Relaxed structures from a DFT study of these cases:
- a single Ir adatom on bare Si(100), with buckled dimers (p(2×2))
- a 2-atom Ir cluster on bare Si(100), with buckled dimers (p(2×2))
- a 3-atom Ir cluster on bare Si(100), with buckled dimers (p(2×2))

They can include metastable forms and reference structures, such as a clean host or a free molecule. Learned potentials proposed many of the starting structures, and made any amorphous part.

A slab (H16IrSi56, net moment 1 μB), relaxed in r2SCAN+rVV10 with the first 32 atoms held:
73
Lattice="10.8715 0 0 0 10.8715 0 0 0 27.7" pbc="T T F"
H 0.814 0.798 2.007
H 6.227 0.815 2
H 1.92 1.904 2.007
H 7.338 1.927 2
H 3.515 3.532 2.007
H 8.969 3.509 2
H 4.622 4.638 2.007
H 10.08 4.621 2
H 6.25 6.233 2.007
H 0.791 6.251 2
H 7.356 7.34 2.007
H 1.903 7.362 2
H 3.533 8.945 2
H 8.951 8.968 2.007
H 4.644 10.056 2
H 10.057 10.074 2.007
Si 0 0 2.928
Si 5.436 0 2.928
Si 2.718 2.718 2.928
Si 8.154 2.718 2.928
Si 0 5.436 2.928
Si 5.436 5.436 2.928
Si 2.718 8.154 2.928
Si 8.154 8.154 2.928
Si 4.077 1.359 4.287
Si 9.513 1.359 4.287
Si 1.359 4.077 4.287
Si 6.795 4.077 4.287
Si 4.077 6.795 4.287
Si 9.513 6.795 4.287
Si 1.359 9.513 4.287
Si 6.795 9.513 4.287
Si 2.723 5.436 5.622
Si 0.04 8.113 5.614
Si 5.399 8.201 5.647
Si 2.735 0.012 5.66
Si 8.139 0.017 5.654
Si 5.468 2.674 5.667
Si 10.82 2.763 5.667
Si 8.159 5.408 5.651
Si 1.363 1.418 6.942
Si 4.089 4.067 6.935
Si 6.79 6.813 6.902
Si 9.547 9.497 6.885
Si 1.386 6.773 7.012
Si 6.803 1.334 7.126
Si 9.434 4.053 7.139
Si 4.082 9.555 7.092
Si 5.438 5.458 8.237
Si 8.168 8.172 8.215
Si 0.015 10.866 8.207
Si 2.698 2.793 8.328
Si 0.035 5.389 8.375
Si 2.733 8.144 8.413
Si 8.127 2.639 8.61
Si 5.466 10.865 8.569
Si 4.179 6.794 9.674
Si 1.28 9.488 9.676
Si 9.623 1.135 9.818
Si 4.042 1.49 9.81
Si 1.094 3.784 9.79
Si 6.608 4.097 9.828
Si 9.389 6.872 9.763
Si 6.801 9.287 9.829
Si 1.987 0.667 10.499
Ir 0.604 6.045 10.53
Si 7.314 6.184 10.584
Si 8.955 9.832 10.626
Si 2.837 5.221 10.761
Si 4.602 3.483 10.972
Si 10.719 8.366 11.206
Si 0.354 2.114 11.292
Si 5.709 7.729 11.251

A slab (H16IrSi56, net moment 1 μB), relaxed in r2SCAN+rVV10 with the first 32 atoms held:
73
Lattice="10.8715 0 0 0 10.8715 0 0 0 27.7" pbc="T T F"
H 0.814 0.798 2.007
H 6.227 0.815 2
H 1.92 1.904 2.007
H 7.338 1.927 2
H 3.515 3.532 2.007
H 8.969 3.509 2
H 4.622 4.638 2.007
H 10.08 4.621 2
H 6.25 6.233 2.007
H 0.791 6.251 2
H 7.356 7.34 2.007
H 1.903 7.362 2
H 3.533 8.945 2
H 8.951 8.968 2.007
H 4.644 10.056 2
H 10.057 10.074 2.007
Si 0 0 2.928
Si 5.436 0 2.928
Si 2.718 2.718 2.928
Si 8.154 2.718 2.928
Si 0 5.436 2.928
Si 5.436 5.436 2.928
Si 2.718 8.154 2.928
Si 8.154 8.154 2.928
Si 4.077 1.359 4.287
Si 9.513 1.359 4.287
Si 1.359 4.077 4.287
Si 6.795 4.077 4.287
Si 4.077 6.795 4.287
Si 9.513 6.795 4.287
Si 1.359 9.513 4.287
Si 6.795 9.513 4.287
Si 8.149 0.011 5.632
Si 5.474 2.699 5.643
Si 8.167 5.417 5.645
Si 5.376 8.193 5.647
Si 10.823 2.755 5.65
Si 2.73 5.444 5.654
Si 0.055 8.107 5.654
Si 2.713 10.863 5.651
Si 1.319 1.367 6.925
Si 6.754 6.79 6.89
Si 9.531 9.498 6.896
Si 4.113 4.072 6.951
Si 6.813 1.348 7.051
Si 9.503 4.1 7.104
Si 1.419 6.779 7.102
Si 4.032 9.529 7.098
Si 2.695 2.728 8.235
Si 8.101 8.17 8.156
Si 5.476 5.441 8.324
Si 10.862 10.846 8.279
Si 5.388 0.059 8.435
Si 8.159 2.682 8.481
Si 0.046 5.443 8.486
Si 2.748 8.139 8.569
Si 9.442 6.916 9.578
Si 6.762 9.453 9.636
Si 4.027 1.488 9.744
Si 9.67 1.384 9.785
Si 6.563 3.892 9.765
Si 1.37 3.956 9.782
Si 1.217 9.482 9.838
Si 4.271 6.8 9.875
Si 1.984 0.702 10.516
Si 3.446 4.716 10.517
Si 8.78 10.216 10.474
Si 7.874 5.546 10.656
Si 10.293 8.588 11.138
Si 0.438 2.311 11.245
Si 6.004 7.859 11.177
Si 4.936 3.065 11.275
Ir 8.216 7.457 11.646

A slab (H16IrSi56), relaxed in r2SCAN+rVV10 with the first 32 atoms held:
73
Lattice="10.8715 0 0 0 10.8715 0 0 0 27.7" pbc="T T F"
H 0.814 0.798 2.007
H 6.227 0.815 2
H 1.92 1.904 2.007
H 7.338 1.927 2
H 3.515 3.532 2.007
H 8.969 3.509 2
H 4.622 4.638 2.007
H 10.08 4.621 2
H 6.25 6.233 2.007
H 0.791 6.251 2
H 7.356 7.34 2.007
H 1.903 7.362 2
H 3.533 8.945 2
H 8.951 8.968 2.007
H 4.644 10.056 2
H 10.057 10.074 2.007
Si 0 0 2.928
Si 5.436 0 2.928
Si 2.718 2.718 2.928
Si 8.154 2.718 2.928
Si 0 5.436 2.928
Si 5.436 5.436 2.928
Si 2.718 8.154 2.928
Si 8.154 8.154 2.928
Si 4.077 1.359 4.287
Si 9.513 1.359 4.287
Si 1.359 4.077 4.287
Si 6.795 4.077 4.287
Si 4.077 6.795 4.287
Si 9.513 6.795 4.287
Si 1.359 9.513 4.287
Si 6.795 9.513 4.287
Si 10.838 2.757 5.641
Si 2.715 5.44 5.639
Si 8.165 5.429 5.623
Si 5.397 8.188 5.641
Si 2.725 10.861 5.623
Si 8.139 0.015 5.657
Si 5.47 2.684 5.662
Si 0.047 8.107 5.687
Si 1.335 1.356 6.892
Si 4.086 4.068 6.938
Si 6.798 6.819 6.892
Si 9.524 9.502 6.93
Si 6.808 1.346 7.117
Si 9.474 4.089 7.061
Si 1.413 6.742 7.112
Si 4.065 9.552 7.061
Si 10.853 0.028 8.246
Si 2.683 2.694 8.227
Si 5.461 5.471 8.228
Si 8.126 8.173 8.246
Si 5.416 0.004 8.532
Si 8.151 2.738 8.532
Si 10.721 5.414 8.565
Si 2.74 8.305 8.565
Ir 1.995 6.16 9.437
Si 1.232 3.822 9.697
Si 4.333 6.923 9.697
Si 9.657 1.385 9.794
Si 4.04 1.512 9.777
Si 6.643 4.114 9.778
Si 9.432 6.961 9.799
Si 6.77 9.369 9.794
Si 1.194 9.594 9.799
Si 3.442 4.714 10.396
Si 8.847 10.179 10.495
Si 1.972 0.771 10.568
Si 7.383 6.182 10.567
Si 4.97 3.184 11.225
Si 10.414 8.612 11.225
Si 0.402 2.316 11.313
Si 5.839 7.752 11.313

A slab (H16IrSi56, net moment 1 μB), relaxed in r2SCAN+rVV10 with the first 32 atoms held:
73
Lattice="10.8715 0 0 0 10.8715 0 0 0 27.7" pbc="T T F"
H 0.814 0.798 2.007
H 6.227 0.815 2
H 1.92 1.904 2.007
H 7.338 1.927 2
H 3.515 3.532 2.007
H 8.969 3.509 2
H 4.622 4.638 2.007
H 10.08 4.621 2
H 6.25 6.233 2.007
H 0.791 6.251 2
H 7.356 7.34 2.007
H 1.903 7.362 2
H 3.533 8.945 2
H 8.951 8.968 2.007
H 4.644 10.056 2
H 10.057 10.074 2.007
Si 0 0 2.928
Si 5.436 0 2.928
Si 2.718 2.718 2.928
Si 8.154 2.718 2.928
Si 0 5.436 2.928
Si 5.436 5.436 2.928
Si 2.718 8.154 2.928
Si 8.154 8.154 2.928
Si 4.077 1.359 4.287
Si 9.513 1.359 4.287
Si 1.359 4.077 4.287
Si 6.795 4.077 4.287
Si 4.077 6.795 4.287
Si 9.513 6.795 4.287
Si 1.359 9.513 4.287
Si 6.795 9.513 4.287
Si 8.135 0.021 5.649
Si 2.723 5.438 5.617
Si 8.167 5.404 5.645
Si 0.036 8.113 5.61
Si 5.402 8.2 5.644
Si 2.737 0.009 5.655
Si 5.465 2.673 5.664
Si 10.825 2.76 5.666
Si 1.37 1.414 6.945
Si 4.084 4.068 6.934
Si 6.793 6.807 6.895
Si 9.542 9.498 6.88
Si 1.388 6.779 7.007
Si 6.804 1.338 7.129
Si 9.438 4.052 7.141
Si 4.09 9.56 7.093
Si 5.444 5.449 8.224
Si 8.159 8.175 8.207
Si 0.023 10.853 8.197
Si 2.687 2.803 8.332
Si 0.031 5.407 8.372
Si 2.737 8.148 8.405
Si 5.468 0 8.575
Si 8.134 2.639 8.61
Si 4.159 6.761 9.655
Si 1.297 9.502 9.673
Si 9.613 1.09 9.797
Si 4.057 1.521 9.819
Si 1.076 3.78 9.799
Si 6.628 4.123 9.821
Si 9.396 6.919 9.775
Si 6.781 9.262 9.837
Si 2.002 0.684 10.491
Ir 0.587 6.047 10.533
Si 7.315 6.22 10.584
Si 8.949 9.783 10.622
Si 2.819 5.197 10.762
Si 4.625 3.505 10.969
Si 5.668 7.713 11.24
Si 10.754 8.377 11.216
Si 0.335 2.085 11.265

A slab (H16IrSi56), relaxed in PBEsol with the first 32 atoms held:
73
Lattice="10.8715 0 0 0 10.8715 0 0 0 27.7" pbc="T T F"
H 0.814 0.798 2.007
H 6.227 0.815 2
H 1.92 1.904 2.007
H 7.338 1.927 2
H 3.515 3.532 2.007
H 8.969 3.509 2
H 4.622 4.638 2.007
H 10.08 4.621 2
H 6.25 6.233 2.007
H 0.791 6.251 2
H 7.356 7.34 2.007
H 1.903 7.362 2
H 3.533 8.945 2
H 8.951 8.968 2.007
H 4.644 10.056 2
H 10.057 10.074 2.007
Si 0 0 2.928
Si 5.436 0 2.928
Si 2.718 2.718 2.928
Si 8.154 2.718 2.928
Si 0 5.436 2.928
Si 5.436 5.436 2.928
Si 2.718 8.154 2.928
Si 8.154 8.154 2.928
Si 4.077 1.359 4.287
Si 9.513 1.359 4.287
Si 1.359 4.077 4.287
Si 6.795 4.077 4.287
Si 4.077 6.795 4.287
Si 9.513 6.795 4.287
Si 1.359 9.513 4.287
Si 6.795 9.513 4.287
Si 10.837 2.759 5.637
Si 2.715 5.439 5.635
Si 8.163 5.43 5.618
Si 5.396 8.189 5.637
Si 2.724 10.862 5.618
Si 8.138 0.016 5.652
Si 5.47 2.684 5.665
Si 0.047 8.108 5.685
Si 1.333 1.356 6.887
Si 4.083 4.071 6.945
Si 6.798 6.822 6.887
Si 9.521 9.504 6.926
Si 9.473 4.089 7.049
Si 4.066 9.553 7.049
Si 6.811 1.343 7.112
Si 1.414 6.74 7.099
Si 10.852 0.029 8.24
Si 2.679 2.691 8.231
Si 5.463 5.475 8.23
Si 8.125 8.173 8.24
Si 8.159 2.737 8.515
Si 10.718 5.423 8.541
Si 2.732 8.308 8.541
Si 5.418 10.867 8.515
Ir 1.997 6.157 9.395
Si 1.209 3.821 9.688
Si 4.334 6.945 9.688
Si 9.671 1.401 9.782
Si 4.058 1.509 9.762
Si 6.645 4.097 9.761
Si 9.447 6.969 9.781
Si 6.754 9.355 9.782
Si 1.185 9.579 9.781
Si 3.483 4.672 10.257
Si 8.859 10.167 10.423
Si 1.964 0.78 10.5
Si 7.375 6.191 10.5
Si 4.974 3.18 11.218
Si 10.414 8.611 11.226
Si 0.409 2.31 11.321
Si 5.845 7.746 11.321

A slab (H16IrSi56), relaxed in rev-vdW-DF2 with the first 32 atoms held:
73
Lattice="10.8715 0 0 0 10.8715 0 0 0 27.7" pbc="T T F"
H 0.814 0.798 2.007
H 6.227 0.815 2
H 1.92 1.904 2.007
H 7.338 1.927 2
H 3.515 3.532 2.007
H 8.969 3.509 2
H 4.622 4.638 2.007
H 10.08 4.621 2
H 6.25 6.233 2.007
H 0.791 6.251 2
H 7.356 7.34 2.007
H 1.903 7.362 2
H 3.533 8.945 2
H 8.951 8.968 2.007
H 4.644 10.056 2
H 10.057 10.074 2.007
Si 0 0 2.928
Si 5.436 0 2.928
Si 2.718 2.718 2.928
Si 8.154 2.718 2.928
Si 0 5.436 2.928
Si 5.436 5.436 2.928
Si 2.718 8.154 2.928
Si 8.154 8.154 2.928
Si 4.077 1.359 4.287
Si 9.513 1.359 4.287
Si 1.359 4.077 4.287
Si 6.795 4.077 4.287
Si 4.077 6.795 4.287
Si 9.513 6.795 4.287
Si 1.359 9.513 4.287
Si 6.795 9.513 4.287
Si 8.164 5.43 5.63
Si 2.724 10.862 5.63
Si 8.14 0.015 5.666
Si 5.467 2.687 5.674
Si 10.841 2.754 5.651
Si 2.713 5.441 5.652
Si 0.045 8.109 5.698
Si 5.4 8.185 5.651
Si 1.339 1.354 6.914
Si 6.8 6.816 6.914
Si 4.083 4.071 6.965
Si 9.522 9.504 6.954
Si 6.809 1.346 7.131
Si 9.472 4.085 7.071
Si 1.411 6.743 7.134
Si 4.069 9.553 7.071
Si 10.854 0.029 8.277
Si 2.679 2.697 8.262
Si 5.457 5.475 8.262
Si 8.125 8.172 8.277
Si 5.416 0.002 8.552
Si 8.152 2.738 8.552
Si 10.721 5.415 8.579
Si 2.74 8.305 8.579
Ir 2.006 6.148 9.493
Si 1.216 3.811 9.736
Si 4.343 6.939 9.736
Si 9.66 1.395 9.832
Si 4.045 1.512 9.813
Si 6.642 4.109 9.813
Si 9.443 6.959 9.832
Si 6.759 9.366 9.832
Si 1.195 9.582 9.832
Si 3.446 4.709 10.492
Si 8.85 10.176 10.532
Si 1.97 0.766 10.613
Si 7.388 6.184 10.613
Si 4.997 3.157 11.303
Si 10.431 8.595 11.3
Si 0.391 2.325 11.397
Si 5.83 7.764 11.397

A slab (H16Ir2Si56, net moment 2 μB), relaxed in r2SCAN+rVV10 with the first 32 atoms held:
74
Lattice="10.8715 0 0 0 10.8715 0 0 0 27.7" pbc="T T F"
H 0.814 0.798 2.007
H 6.227 0.815 2
H 1.92 1.904 2.007
H 7.338 1.927 2
H 3.515 3.532 2.007
H 8.969 3.509 2
H 4.622 4.638 2.007
H 10.08 4.621 2
H 6.25 6.233 2.007
H 0.791 6.251 2
H 7.356 7.34 2.007
H 1.903 7.362 2
H 3.533 8.945 2
H 8.951 8.968 2.007
H 4.644 10.056 2
H 10.057 10.074 2.007
Si 0 0 2.928
Si 5.436 0 2.928
Si 2.718 2.718 2.928
Si 8.154 2.718 2.928
Si 0 5.436 2.928
Si 5.436 5.436 2.928
Si 2.718 8.154 2.928
Si 8.154 8.154 2.928
Si 4.077 1.359 4.287
Si 9.513 1.359 4.287
Si 1.359 4.077 4.287
Si 6.795 4.077 4.287
Si 4.077 6.795 4.287
Si 9.513 6.795 4.287
Si 1.359 9.513 4.287
Si 6.795 9.513 4.287
Si 2.707 0.005 5.647
Si 8.127 0.009 5.648
Si 5.431 2.741 5.647
Si 10.84 2.716 5.601
Si 8.187 5.403 5.638
Si 2.74 5.458 5.608
Si 0.009 8.107 5.691
Si 5.466 8.159 5.675
Si 1.32 1.405 6.954
Si 6.783 1.401 7.027
Si 4.058 4.124 6.99
Si 6.907 6.796 7.05
Si 4.066 9.516 7.024
Si 9.464 9.487 6.987
Si 9.514 4.022 7.069
Si 1.454 6.76 7.059
Si 0.047 10.795 8.242
Si 5.1 0.343 8.287
Si 2.389 3.047 8.307
Si 0.403 5.05 8.323
Si 5.54 5.378 8.321
Si 8.21 2.595 8.506
Si 2.833 8.095 8.473
Si 7.929 8.469 8.478
Si 8.648 5.759 8.963
Si 6.429 9.955 9.639
Si 3.717 1.65 9.736
Si 1.444 9.573 9.68
Si 9.602 1.099 9.811
Si 6.829 4.034 9.804
Si 4.263 6.698 9.836
Ir 10.552 5.662 10.441
Si 1.354 4.067 10.48
Si 6.236 7.848 10.544
Ir 8.592 7.573 10.605
Si 0.066 7.911 10.568
Si 0.841 1.765 10.666
Si 3.643 4.589 10.714
Si 8.482 10.017 10.713
Si 2.464 0.228 11.226
Si 5.145 2.941 11.187
Si 8.337 5.191 11.276

A slab (H16Ir2Si56), relaxed in PBEsol with the first 32 atoms held:
74
Lattice="10.8715 0 0 0 10.8715 0 0 0 27.7" pbc="T T F"
H 0.814 0.798 2.007
H 6.227 0.815 2
H 1.92 1.904 2.007
H 7.338 1.927 2
H 3.515 3.532 2.007
H 8.969 3.509 2
H 4.622 4.638 2.007
H 10.08 4.621 2
H 6.25 6.233 2.007
H 0.791 6.251 2
H 7.356 7.34 2.007
H 1.903 7.362 2
H 3.533 8.945 2
H 8.951 8.968 2.007
H 4.644 10.056 2
H 10.057 10.074 2.007
Si 0 0 2.928
Si 5.436 0 2.928
Si 2.718 2.718 2.928
Si 8.154 2.718 2.928
Si 0 5.436 2.928
Si 5.436 5.436 2.928
Si 2.718 8.154 2.928
Si 8.154 8.154 2.928
Si 4.077 1.359 4.287
Si 9.513 1.359 4.287
Si 1.359 4.077 4.287
Si 6.795 4.077 4.287
Si 4.077 6.795 4.287
Si 9.513 6.795 4.287
Si 1.359 9.513 4.287
Si 6.795 9.513 4.287
Si 2.696 0.011 5.647
Si 8.135 0.001 5.647
Si 5.428 2.744 5.647
Si 10.846 2.715 5.6
Si 8.193 5.397 5.63
Si 2.738 5.459 5.612
Si 0.028 8.094 5.684
Si 5.456 8.164 5.657
Si 1.315 1.405 6.972
Si 6.793 1.399 7.012
Si 4.048 4.117 6.999
Si 6.883 6.792 7.01
Si 4.06 9.516 7.008
Si 9.483 9.466 6.972
Si 9.532 4.038 7.062
Si 1.448 6.751 7.078
Si 5.076 0.371 8.243
Si 0.046 10.781 8.246
Si 2.314 3.116 8.312
Si 0.504 4.951 8.32
Si 5.529 5.391 8.304
Si 7.939 8.41 8.408
Si 8.222 2.604 8.471
Si 2.838 8.103 8.466
Si 8.689 5.717 8.921
Si 6.415 9.954 9.566
Si 3.734 1.719 9.706
Si 6.894 4.101 9.747
Si 1.498 9.616 9.689
Si 9.635 1.161 9.809
Si 4.273 6.715 9.831
Ir 10.601 5.669 10.418
Si 6.295 7.817 10.473
Si 0.112 7.928 10.528
Si 8.54 9.995 10.456
Si 0.924 1.779 10.595
Si 1.383 4.086 10.634
Si 3.684 4.568 10.637
Ir 8.652 7.596 10.553
Si 2.538 0.261 11.244
Si 5.225 2.962 11.166
Si 8.392 5.214 11.288

A slab (H16Ir2Si56), relaxed in rev-vdW-DF2 with the first 32 atoms held:
74
Lattice="10.8715 0 0 0 10.8715 0 0 0 27.7" pbc="T T F"
H 0.814 0.798 2.007
H 6.227 0.815 2
H 1.92 1.904 2.007
H 7.338 1.927 2
H 3.515 3.532 2.007
H 8.969 3.509 2
H 4.622 4.638 2.007
H 10.08 4.621 2
H 6.25 6.233 2.007
H 0.791 6.251 2
H 7.356 7.34 2.007
H 1.903 7.362 2
H 3.533 8.945 2
H 8.951 8.968 2.007
H 4.644 10.056 2
H 10.057 10.074 2.007
Si 0 0 2.928
Si 5.436 0 2.928
Si 2.718 2.718 2.928
Si 8.154 2.718 2.928
Si 0 5.436 2.928
Si 5.436 5.436 2.928
Si 2.718 8.154 2.928
Si 8.154 8.154 2.928
Si 4.077 1.359 4.287
Si 9.513 1.359 4.287
Si 1.359 4.077 4.287
Si 6.795 4.077 4.287
Si 4.077 6.795 4.287
Si 9.513 6.795 4.287
Si 1.359 9.513 4.287
Si 6.795 9.513 4.287
Si 10.84 2.721 5.614
Si 2.733 5.463 5.626
Si 2.698 0.005 5.654
Si 5.437 2.739 5.654
Si 8.188 5.41 5.662
Si 0.022 8.092 5.707
Si 5.448 8.169 5.664
Si 8.14 10.864 5.662
Si 1.325 1.404 6.977
Si 6.79 1.385 7.032
Si 4.051 4.111 7.002
Si 6.858 6.815 7.037
Si 4.053 9.513 7.034
Si 9.486 9.469 7.017
Si 9.536 4.043 7.102
Si 1.432 6.733 7.119
Si 5.08 0.359 8.288
Si 2.335 3.1 8.321
Si 5.53 5.382 8.333
Si 0.063 10.787 8.285
Si 0.529 4.907 8.402
Si 8.224 2.589 8.491
Si 2.835 8.088 8.505
Si 7.929 8.421 8.469
Si 8.687 5.744 9.035
Si 6.401 9.953 9.647
Si 1.506 9.604 9.74
Si 3.73 1.736 9.751
Si 6.927 4.1 9.776
Si 9.649 1.163 9.851
Si 4.269 6.69 9.88
Ir 10.63 5.679 10.506
Ir 8.627 7.619 10.643
Si 6.254 7.834 10.611
Si 8.503 10.042 10.599
Si 0.09 7.954 10.663
Si 0.892 1.797 10.795
Si 1.392 4.095 10.862
Si 3.687 4.599 10.857
Si 5.266 2.96 11.248
Si 2.55 0.251 11.321
Si 8.416 5.202 11.438

A slab (H16Ir3Si56, net moment 1 μB), relaxed in r2SCAN+rVV10 with the first 32 atoms held:
75
Lattice="10.8715 0 0 0 10.8715 0 0 0 27.7" pbc="T T F"
H 0.814 0.798 2.007
H 6.227 0.815 2
H 1.92 1.904 2.007
H 7.338 1.927 2
H 3.515 3.532 2.007
H 8.969 3.509 2
H 4.622 4.638 2.007
H 10.08 4.621 2
H 6.25 6.233 2.007
H 0.791 6.251 2
H 7.356 7.34 2.007
H 1.903 7.362 2
H 3.533 8.945 2
H 8.951 8.968 2.007
H 4.644 10.056 2
H 10.057 10.074 2.007
Si 0 0 2.928
Si 5.436 0 2.928
Si 2.718 2.718 2.928
Si 8.154 2.718 2.928
Si 0 5.436 2.928
Si 5.436 5.436 2.928
Si 2.718 8.154 2.928
Si 8.154 8.154 2.928
Si 4.077 1.359 4.287
Si 9.513 1.359 4.287
Si 1.359 4.077 4.287
Si 6.795 4.077 4.287
Si 4.077 6.795 4.287
Si 9.513 6.795 4.287
Si 1.359 9.513 4.287
Si 6.795 9.513 4.287
Si 0.005 2.706 5.594
Si 8.146 5.413 5.638
Si 2.713 5.476 5.624
Si 10.869 8.155 5.619
Si 2.746 10.852 5.624
Si 8.127 0.03 5.714
Si 5.477 2.689 5.67
Si 5.41 8.166 5.681
Si 1.31 1.279 6.905
Si 9.533 4.043 6.946
Si 4.048 4.057 6.909
Si 6.735 6.721 6.99
Si 1.415 6.897 6.989
Si 9.469 9.428 6.994
Si 4.106 9.6 7.093
Si 6.83 1.439 7.199
Si 2.696 2.647 8.173
Si 0.065 5.437 8.19
Si 8.135 8.011 8.348
Si 10.836 10.8 8.29
Si 5.232 5.467 8.372
Si 2.603 8.391 8.438
Si 8.299 2.8 8.538
Si 5.458 0.046 8.579
Si 1.265 3.923 9.483
Si 9.443 6.492 9.618
Si 3.922 6.956 9.641
Si 9.708 1.407 9.741
Si 4.043 1.579 9.808
Si 6.86 9.361 9.825
Si 1.313 9.747 9.874
Ir 8.77 4.366 10.327
Si 6.694 5.16 10.401
Si 4.83 3.768 10.482
Si 8.919 10.234 10.611
Si 2.95 5.154 10.729
Si 1.87 1.084 10.835
Si 5.862 7.422 10.84
Ir 0.215 2.686 11.152
Si 10.536 8.614 11.197
Ir 10.121 6.408 11.811
Si 0.981 4.925 11.898
Si 9.644 4.129 12.494

A slab (H16Ir3Si56, net moment 1 μB), relaxed in r2SCAN+rVV10 with the first 32 atoms held:
75
Lattice="10.8715 0 0 0 10.8715 0 0 0 27.7" pbc="T T F"
H 0.814 0.798 2.007
H 6.227 0.815 2
H 1.92 1.904 2.007
H 7.338 1.927 2
H 3.515 3.532 2.007
H 8.969 3.509 2
H 4.622 4.638 2.007
H 10.08 4.621 2
H 6.25 6.233 2.007
H 0.791 6.251 2
H 7.356 7.34 2.007
H 1.903 7.362 2
H 3.533 8.945 2
H 8.951 8.968 2.007
H 4.644 10.056 2
H 10.057 10.074 2.007
Si 0 0 2.928
Si 5.436 0 2.928
Si 2.718 2.718 2.928
Si 8.154 2.718 2.928
Si 0 5.436 2.928
Si 5.436 5.436 2.928
Si 2.718 8.154 2.928
Si 8.154 8.154 2.928
Si 4.077 1.359 4.287
Si 9.513 1.359 4.287
Si 1.359 4.077 4.287
Si 6.795 4.077 4.287
Si 4.077 6.795 4.287
Si 9.513 6.795 4.287
Si 1.359 9.513 4.287
Si 6.795 9.513 4.287
Si 2.724 0.003 5.608
Si 5.45 2.7 5.639
Si 2.686 5.461 5.646
Si 0.021 8.123 5.648
Si 5.415 8.15 5.644
Si 8.177 10.854 5.599
Si 10.856 2.747 5.67
Si 8.167 5.426 5.702
Si 1.409 1.386 6.942
Si 4.1 4.138 6.945
Si 9.513 9.496 6.945
Si 6.889 1.365 6.954
Si 6.739 6.782 7.018
Si 4.013 9.495 6.985
Si 1.34 6.777 7.083
Si 9.516 4.047 7.15
Si 5.414 0.03 8.207
Si 0.064 10.837 8.225
Si 8.095 8.208 8.325
Si 2.677 2.783 8.389
Si 5.465 5.356 8.425
Si 2.705 8.157 8.43
Si 8.04 2.726 8.506
Si 10.85 5.465 8.549
Si 4.704 2.083 9.297
Si 9.923 1.488 9.692
Si 4.116 6.807 9.722
Si 1.245 9.478 9.732
Si 9.419 6.913 9.805
Si 6.894 9.767 9.765
Si 1.619 4.361 9.925
Ir 6.453 3.753 9.955
Ir 7.584 1.113 10.396
Si 7.38 5.853 10.415
Si 1.125 2.177 10.504
Ir 4.912 0.174 10.615
Si 2.636 0.3 10.647
Si 5.979 7.779 10.766
Si 9.215 10.4 10.774
Si 4.564 4.07 11.326
Si 10.509 8.513 11.251
Si 2.876 5.69 11.418
Si 5.731 2.077 11.697

A slab (H16Ir3Si56, net moment 1 μB), relaxed in PBEsol with the first 32 atoms held:
75
Lattice="10.8715 0 0 0 10.8715 0 0 0 27.7" pbc="T T F"
H 0.814 0.798 2.007
H 6.227 0.815 2
H 1.92 1.904 2.007
H 7.338 1.927 2
H 3.515 3.532 2.007
H 8.969 3.509 2
H 4.622 4.638 2.007
H 10.08 4.621 2
H 6.25 6.233 2.007
H 0.791 6.251 2
H 7.356 7.34 2.007
H 1.903 7.362 2
H 3.533 8.945 2
H 8.951 8.968 2.007
H 4.644 10.056 2
H 10.057 10.074 2.007
Si 0 0 2.928
Si 5.436 0 2.928
Si 2.718 2.718 2.928
Si 8.154 2.718 2.928
Si 0 5.436 2.928
Si 5.436 5.436 2.928
Si 2.718 8.154 2.928
Si 8.154 8.154 2.928
Si 4.077 1.359 4.287
Si 9.513 1.359 4.287
Si 1.359 4.077 4.287
Si 6.795 4.077 4.287
Si 4.077 6.795 4.287
Si 9.513 6.795 4.287
Si 1.359 9.513 4.287
Si 6.795 9.513 4.287
Si 0.006 2.705 5.593
Si 8.145 5.417 5.631
Si 2.711 5.475 5.62
Si 10.87 8.154 5.616
Si 2.742 10.855 5.622
Si 8.129 0.029 5.715
Si 5.48 2.684 5.663
Si 5.411 8.166 5.674
Si 1.294 1.27 6.91
Si 4.045 4.049 6.895
Si 9.534 4.051 6.935
Si 6.728 6.713 6.98
Si 1.425 6.903 6.984
Si 9.456 9.409 6.992
Si 4.113 9.605 7.079
Si 6.837 1.445 7.194
Si 2.695 2.639 8.169
Si 0.058 5.45 8.182
Si 10.822 10.777 8.295
Si 5.233 5.456 8.357
Si 8.114 8.004 8.352
Si 2.609 8.405 8.422
Si 8.302 2.814 8.524
Si 5.455 0.056 8.558
Si 1.259 3.931 9.464
Si 9.45 6.516 9.62
Si 3.947 6.976 9.62
Si 9.717 1.439 9.738
Si 4.055 1.58 9.798
Si 6.852 9.388 9.803
Si 1.326 9.748 9.868
Ir 8.83 4.358 10.309
Si 4.864 3.785 10.407
Si 6.751 5.17 10.351
Si 8.961 10.216 10.5
Si 2.976 5.16 10.688
Si 1.875 1.099 10.803
Si 5.909 7.415 10.803
Ir 0.228 2.696 11.143
Si 10.551 8.594 11.176
Ir 10.141 6.391 11.81
Si 1.015 4.92 11.887
Si 9.661 4.127 12.491
